Relaxed surfaces of BaMgSe2O6 (P21/c)

Miller indices refer to the conventional cell with roughly a = 5.5 Å, b = 16.3 Å, c = 8.5 Å, beta = 123.6°. A slab's termination, or an adsorbate's site, needn't be the most stable one. Unless it was free, the lattice is the bulk crystal's, which may come from another functional.

A (001) slab (8 Ba, 8 Mg, 48 O and 16 Se atoms), relaxed in r2SCAN+rVV10:
80
Lattice="5.5173 0 0 0 16.3156 0 0 0 29.0576" pbc="T T F"
O 4.779 12.654 7.812
O 2.227 2.429 8.038
Se 3.041 1.061 8.457
Mg 0.616 7.06 8.466
Se 4.682 14.085 8.649
O 4.715 5.786 8.681
O 2.079 5.905 8.708
O 0.228 8.905 8.676
Ba 1.74 11.581 8.832
O 3.187 9.461 9.185
O 4.344 1.578 9.452
O 3.326 13.801 9.671
O 2.122 0.482 9.832
Ba 0.647 3.544 9.828
Se 3.412 5.984 9.777
O 0.451 13.899 9.785
Se 4.639 9.259 9.976
O 5.187 10.797 10.389
O 3.309 4.48 10.501
Mg 1.957 14.97 10.53
Mg 3.558 1.242 11.291
O 2.223 11.823 11.495
O 0.172 5.679 11.613
O 5.049 2.284 12.135
O 2.146 2.402 12.117
Se 0.855 7.128 12.081
O 3.43 15.71 12.089
Ba 4.883 12.785 12.203
Se 2.185 10.361 12.321
O 1.075 14.86 12.362
O 2.112 6.682 13.142
Se 0.862 2.096 13.208
Ba 3.729 4.496 13.324
O 5.313 7.648 13.342
O 3.559 10.539 13.33
Se 2.355 15.311 13.39
O 0.944 10.659 13.455
O 2.992 13.875 13.945
O 0.781 3.546 14.042
Mg 5.032 9.453 14.12
Mg 1.187 6.862 14.937
O 5.438 12.77 15.015
O 3.227 2.441 15.112
O 5.275 5.657 15.602
Se 3.864 1.004 15.667
O 2.66 5.776 15.727
O 0.906 8.668 15.716
Ba 2.49 11.819 15.734
Se 5.357 14.219 15.85
O 4.107 9.634 15.915
O 5.144 1.455 16.695
Se 4.034 5.954 16.737
Ba 1.336 3.531 16.854
O 4.073 13.914 16.94
O 1.17 14.032 16.923
O 2.789 0.605 16.968
Se 5.364 9.188 16.976
O 0.53 10.637 17.445
O 3.996 4.493 17.562
Mg 2.661 15.074 17.767
Mg 4.262 1.346 18.528
O 2.91 11.836 18.556
O 1.032 5.519 18.669
Se 1.58 7.057 19.082
Ba 0.055 12.772 19.229
O 4.097 15.833 19.225
O 0.25 2.417 19.273
Se 2.807 10.332 19.281
O 2.893 2.514 19.387
O 1.875 14.738 19.605
O 3.032 6.854 19.873
Ba 4.479 4.735 20.226
Se 1.537 2.23 20.409
O 0.474 7.411 20.381
O 4.14 10.411 20.35
O 1.504 10.53 20.377
Mg 0.086 9.256 20.592
Se 3.178 15.255 20.601
O 3.992 13.886 21.019
O 1.44 3.662 21.246

A (001) slab (8 Ba, 8 Mg, 48 O and 16 Se atoms), relaxed in r2SCAN+rVV10 with the first 46 atoms held:
80
Lattice="5.5173 0 0 0 16.3156 0 0 0 32.581" pbc="T T F"
O 5.031 2.343 12.244
Se 2.246 10.323 12.239
O 1.053 14.843 12.393
O 2.057 6.686 13.139
Se 0.864 2.165 13.293
O 3.595 10.501 13.288
Ba 3.707 4.565 13.381
O 5.25 7.617 13.372
O 0.985 10.604 13.357
Se 2.325 15.277 13.441
O 3.011 13.832 13.904
O 0.794 3.627 14.107
Mg 5.067 9.45 14.108
Mg 1.152 6.865 14.949
O 5.425 12.689 14.949
O 3.208 2.484 15.152
Se 3.894 1.038 15.616
O 5.234 5.712 15.699
O 0.969 8.699 15.684
Ba 2.512 11.751 15.675
O 2.624 5.815 15.769
Se 5.355 14.15 15.764
O 4.162 9.63 15.917
O 5.166 1.472 16.664
Se 3.973 5.993 16.817
O 1.188 13.973 16.812
O 2.842 0.541 16.897
Ba 1.3 3.593 16.906
O 4.094 13.87 16.882
Se 5.435 9.196 16.965
O 0.603 10.641 17.429
O 3.903 4.531 17.632
Mg 2.659 15.023 17.632
Mg 4.262 1.293 18.473
O 3.017 11.785 18.474
O 0.801 5.674 18.677
Se 1.486 7.119 19.14
O 2.827 2.446 19.224
Ba 0.104 12.723 19.2
O 4.079 15.774 19.209
O 0.216 2.343 19.293
Se 2.948 10.323 19.288
O 1.755 14.843 19.442
O 2.758 6.686 20.188
Se 1.565 2.165 20.342
O 4.297 10.501 20.337
O 1.828 2.569 7.859
Se 3.068 1.673 8.491
Se 4.518 15.017 9.2
O 0.294 14.003 9.613
O 2.285 0.74 9.739
O 3.756 2.759 9.666
O 5.067 0.074 10.122
Ba 0.729 3.398 10.053
O 3.27 14.305 10.077
Mg 1.559 15.29 10.469
Mg 3.69 1.211 11.268
O 2.274 11.751 11.405
O 0.123 5.623 11.613
Se 0.771 7.106 12.089
Ba 4.832 12.843 12.107
O 2.135 2.476 12.161
O 3.418 15.906 12.326
O 0.393 7.748 20.255
O 1.676 10.634 20.42
Ba 4.496 4.686 20.474
Se 3.041 15.263 20.492
O 3.688 13.781 20.968
O 1.538 3.593 21.176
Mg 0.121 9.369 21.313
Mg 2.252 7.132 22.112
O 0.542 6.147 22.503
O 4.262 8.232 22.459
Ba 3.082 11.556 22.528
O 1.526 8.898 22.842
O 0.056 10.916 22.915
O 3.518 5.845 22.968
Se 4.81 6.859 23.381
Se 0.743 9.831 24.09
O 1.983 10.727 24.722

A (010) slab (4 Ba, 4 Mg, 24 O and 8 Se atoms), relaxed in r2SCAN+rVV10 with the first 16 atoms held:
40
Lattice="5.5173 0 0 0.7017 7.0493 0 0 0 31.0331" pbc="T T F"
O 3.208 4.149 13.033
O 2.125 1.171 13.071
O 5.031 1.241 13.174
Se 0.864 2.289 13.351
O 5.166 5.66 14.044
Mg 3.56 0.421 14.224
Se 3.894 4.612 14.478
O 2.842 5.893 14.975
O 3.377 1.156 16.058
Se 2.325 2.437 16.555
Mg 2.659 6.629 16.809
O 1.053 1.389 16.989
Se 5.355 4.76 17.682
O 1.188 5.809 17.859
O 3.011 2.901 18
O 4.094 5.878 17.962
O 5.195 2.534 8.238
Se 0.606 1.11 8.378
O 2.006 1.933 8.94
Mg 1.039 3.692 9.143
Se 3.927 5.79 9.575
O 2.581 4.713 9.725
O 5.497 0.43 9.781
O 5.165 4.714 10.03
Ba 3.708 2.308 10.936
O 3.767 6.659 10.993
O 0.811 3.074 11.864
Ba 1.303 5.926 11.955
Ba 4.916 1.123 19.078
O 5.408 3.975 19.17
O 2.452 0.39 20.04
Ba 2.511 4.741 20.097
O 1.054 2.335 21.003
O 3.638 2.336 21.308
O 0.722 6.62 21.252
Se 2.292 1.26 21.458
Mg 5.18 3.357 21.89
O 4.213 5.116 22.093
Se 5.613 5.94 22.655
O 1.024 4.516 22.795

A (011) slab (8 Ba, 8 Mg, 48 O and 16 Se atoms), relaxed in r2SCAN+rVV10 with the first 40 atoms held:
80
Lattice="5.5173 0 0 0.7017 17.7733 0 0 0 30.846" pbc="T T F"
Mg 1.957 13.624 12.314
O 2.125 17.687 12.292
O 5.031 17.62 12.397
Ba 3.006 2.337 12.559
O 3.461 7.993 12.879
O 5.785 7.046 13.034
Mg 0.451 5.071 13.086
Se 0.162 0.1 13.43
O 3.377 14.939 13.464
O 0.092 1.764 13.598
O 5.418 9.521 13.865
Se 4.733 8.011 14.013
O 1.053 14.177 14.047
O 4.533 4.31 14.232
O 1.922 4.432 14.255
O 2.316 10.985 14.371
Ba 4.919 12.134 14.666
Se 2.325 14.991 14.837
O 2.507 1.13 15.011
Se 3.271 5.011 15.148
Se 2.246 9.966 15.698
O 3.011 13.848 15.835
Se 3.894 17.76 16.01
Ba 0.598 2.843 16.18
O 3.202 3.992 16.475
O 3.595 10.545 16.591
O 0.985 10.668 16.614
O 4.464 0.8 16.799
Se 0.784 6.967 16.833
O 5.616 5.456 16.981
O 5.425 13.213 17.248
O 2.14 0.038 17.383
Se 5.355 14.878 17.416
O 5.25 7.931 17.812
Mg 5.067 9.906 17.76
O 2.057 6.984 17.967
Ba 2.512 12.64 18.287
O 1.188 15.131 18.449
Mg 3.56 1.353 18.532
O 4.094 15.064 18.554
O 2.484 16.472 8.684
Se 1.363 7.476 9.192
O 1.222 9.129 9.257
Se 3.069 15.145 9.507
O 5.402 6.873 9.799
Ba 6.122 17.731 9.907
O 4.414 15.847 10.317
O 4.772 2.426 10.421
Se 5.397 4.036 10.392
O 2.342 7.195 10.578
Se 4.667 12.007 10.934
O 2.083 15.135 10.932
O 4.529 10.368 11.02
Mg 4.118 6.893 11.239
O 1.173 3.929 11.496
O 4.352 4.836 11.493
Ba 1.778 9.698 11.785
O 0.561 12.308 11.889
O 3.478 12.48 12.071
Mg 3.562 16.29 12.101
Mg 2.657 16.46 18.745
O 2.039 2.498 18.775
O 4.956 2.669 18.957
Ba 3.739 5.279 19.061
O 4.344 11.048 19.35
O 1.165 10.141 19.353
Mg 1.4 8.085 19.607
O 0.988 4.609 19.826
Se 0.85 2.97 19.912
O 4.136 17.615 19.914
O 3.176 7.783 20.268
O 0.746 12.552 20.425
Se 5.637 10.941 20.454
O 1.805 16.904 20.529
Ba 5.615 15.02 20.939
O 5.632 8.104 21.047
Se 3.15 17.606 21.339
O 4.296 5.849 21.589
Se 4.154 7.501 21.654
O 3.735 16.279 22.162

A (12-1) slab (12 Ba, 12 Mg, 72 O and 24 Se atoms), relaxed in r2SCAN+rVV10 with the first 67 atoms held:
120
Lattice="7.0842 0 0 -1.0931 19.6663 0 0 0 32.1009" pbc="T T F"
Ba 3.805 8.781 12.431
O 5.162 6.21 12.455
O -0.445 8.626 12.599
O 1.237 13.627 12.634
O 3.661 12.17 12.86
O 5.343 17.171 12.895
O -0.264 19.587 13.04
Ba 1.093 17.016 13.064
Se 0.359 9.923 13.291
Se 4.174 5.215 13.431
O 3.551 15.344 13.493
O 2.807 19.118 13.668
Se 0.067 13.384 13.885
Mg 2.947 13.549 14.096
Ba 0.536 6.442 14.165
O 1.536 9.084 14.22
O -0.462 14.938 14.164
O 5.599 1.363 14.307
O 0.94 3.779 14.324
O 3.371 6.344 14.372
O 5.351 4.67 14.558
Mg 0.225 0.038 14.93
Se 4.429 0.296 15.003
Se 2.109 2.77 15.046
O 4.209 9.636 14.958
Mg 6.313 3.027 15.119
O 1.236 13.095 15.091
O 0.093 18.061 15.491
O 0.939 1.702 15.742
O 2.074 16.388 15.677
O 4.504 18.953 15.725
O 3.909 13.648 15.83
O 5.907 7.793 15.885
Ba 4.909 16.29 15.884
Mg 2.498 9.183 15.953
Se 5.378 9.347 16.164
O 2.638 3.614 16.381
O 1.893 7.387 16.556
Se 1.27 17.517 16.618
Se 5.086 12.809 16.758
O 5.709 3.145 17.009
Ba 4.351 5.715 16.985
O 0.102 5.561 17.154
O 1.784 10.562 17.189
O 4.207 9.105 17.415
O 5.889 14.105 17.45
Ba 1.64 13.951 17.618
O 0.283 16.521 17.594
Se 0.905 6.857 17.845
Se 4.721 2.15 17.986
O 4.098 12.279 18.048
O 3.353 16.053 18.223
Se 0.613 10.319 18.44
Ba 1.082 3.376 18.72
Mg 3.493 10.483 18.651
O 0.084 11.873 18.719
O 2.083 6.018 18.774
O 1.487 0.713 18.879
O 3.917 3.278 18.927
O 5.053 17.964 18.862
O 5.898 1.605 19.113
O 4.755 6.571 19.512
Mg -0.322 16.639 19.485
O 1.782 10.03 19.646
Se 3.882 16.897 19.558
Se 1.562 19.371 19.601
Mg 5.766 19.628 19.674
O 4.973 9.551 8.279
Se 3.847 8.416 8.735
O 4.675 1.657 9.394
O 2.681 9.215 9.664
O 0.336 6.672 9.81
Ba 0 9.272 9.793
O 5.375 4.176 9.868
O 4.744 7.644 10.044
Se 4.167 2.956 10.263
O 3.527 12.564 10.364
Mg 5.678 6.006 10.54
Se 1.605 5.839 10.598
O 0.56 1.445 10.961
Mg 6.731 3.131 11.058
O 1.459 19.333 11.128
O 5.427 10.908 11.343
O 3.256 16.856 11.364
Ba 4.23 19.431 11.407
O 0.596 4.757 11.468
Se 4.771 12.432 11.503
Mg 2.074 12.192 11.603
O 4.914 2.601 11.783
O 2.04 6.861 11.835
Se 1.807 0.867 11.999
O 1.328 10.45 11.964
Se 4.441 15.953 12.148
O 0.704 15.003 20.005
O 5.062 15.88 20.263
O 0.295 18.375 20.343
O 6.398 4.734 20.444
O 4.32 10.655 20.418
Ba 5.504 13.239 20.369
Mg 2.993 6.001 20.519
O 2.771 13.423 20.545
Se 5.938 6.303 20.706
O 3.418 0.545 20.794
O 2.35 4.214 21.048
Se 1.72 14.507 21.324
Se 5.446 9.795 21.395
O 0.469 2.324 21.458
Ba 4.72 2.773 21.495
O 2.261 7.358 21.736
O 6.322 11.11 21.924
O 4.783 6.111 22.005
Ba 1.882 10.943 22.109
O 0.701 13.439 22.116
Se 1.396 3.445 22.339
O 4.398 9.411 22.69
Mg 3.888 7.564 22.984
O 2.623 2.614 23.086
Se 1.178 7.297 23.126
O 0.538 8.83 23.073
O 2.436 7.362 24.265
